Crystal record: Li2RaGeSe4 (I-42m)

The starting structure is a guess, made by putting other elements into another crystal's structure, with its cell estimated from like compounds, by learned potentials and a fit to DFT's volumes.

Method
HSE06: hybrid DFT (our DFT code), gave the structure
r2SCAN: meta-GGA DFT (our DFT code), relaxed for itself
LDA+SOC: plane-wave DFT (VASP), at the HSE06 geometry
PET-MAD-S 1.6: machine-learned potential, relaxed for itself

Computing times, on virtual CPUs of a shared AMD EPYC server
Method | k-points | One run
HSE06 (our DFT code) | 4×4×4 | 2.2 min on 2 CPUs
r2SCAN (our DFT code) | 5×5×5 | 67 s on 1 CPU
LDA+SOC (VASP) | 5×5×5 | not given
r2SCAN+D3(BJ)-ATM (our DFT code) | 5×5×5 | 34 s on 1 CPU
LMBJ (VASP) | 5×5×5 | not given
B3PW91 (VASP) | 3×3×3 | not given
PET-MAD-S 1.6 | n/a | under 1 s on 1 CPU
One run is the wall time to compute the 8-atom cell from scratch, at fixed geometry with those k-points, plus any analysis of its bands, orbitals and charges, which differs between methods. Semilocal runs correct the energies, forces and stresses of HSE06 (our DFT code) and B3PW91 (VASP) for a coarse k-mesh, and a single run's time leaves them out.

Structure
Tetragonal, I-42m (No. 121), with a = 7.036 Å, c = 8.664 Å
Li 4d (0, 1/2, 1/4)
Ge 2b (0, 0, 1/2)
Se 8i (0.192, 0.192, 0.340)
Ra 2a (0, 0, 0)

Ra has 8 Se at 3.37 to 3.51 Å; Li has 4 Se at 2.67 Å; Ge has 4 Se at 2.36 Å.

Properties
Property | Method and value
Band gap (eV) | HSE06 gives 2.41, r2SCAN gives 1.88, LDA+SOC gives 1.38
Formation energy (eV/atom) | HSE06 gives −1.264, r2SCAN gives −1.309, PET-MAD-S 1.6 gives −1.266
Volume per atom (Å³) | HSE06 gives 26.81, r2SCAN gives 26.93, PET-MAD-S 1.6 gives 27.43
Bulk modulus (GPa) | PET-MAD-S 1.6 gives 40
Harmonic-mean electron mass (m_e) | r2SCAN gives 0.425, LDA+SOC gives 0.404
Harmonic-mean hole mass (m_e) | r2SCAN gives 0.85, LDA+SOC gives 0.82
Shear modulus (GPa) | PET-MAD-S 1.6 gives 15
Debye temperature from elasticity (K) | PET-MAD-S 1.6 gives 200
Highest TO phonon at Γ (cm⁻¹) | HSE06 gives 294, r2SCAN gives 291, PET-MAD-S 1.6 gives 271

In HSE06 the gap is direct.

Stability
At 0 K, HSE06 finds no imaginary vibration at the zone centre.